Relaxed surfaces of PNO (Pca21)

Miller indices refer to the conventional cell with roughly a = 5.2 Å, b = 6.1 Å, c = 4.7 Å. A slab's termination, or an adsorbate's site, needn't be the most stable one. Unless it was free, the lattice is the bulk crystal's, which may come from another functional.

A (010) slab (8 N, 8 O and 8 P atoms), relaxed in r2SCAN:
24
Lattice="4.5415 0 0 0 5.0495 0 0 0 24.458" pbc="T T F"
O 3.294 2.532 6.815
O 1.024 5.043 6.815
P 3.597 2.929 8.167
P 1.327 4.646 8.167
N 0.66 3.152 8.653
N 2.931 4.422 8.653
N 0.66 0.627 9.378
N 2.931 1.897 9.378
P 3.597 0.404 9.864
P 1.326 2.121 9.864
O 3.291 0.001 11.213
O 1.02 2.524 11.213
O 3.291 2.526 13.245
O 1.02 5.048 13.245
P 3.597 2.928 14.594
P 1.326 4.646 14.594
N 0.66 3.152 15.08
N 2.931 4.422 15.08
N 0.66 0.627 15.805
N 2.931 1.898 15.805
P 3.597 0.404 16.291
P 1.327 2.121 16.291
O 3.294 0.007 17.643
O 1.024 2.518 17.643
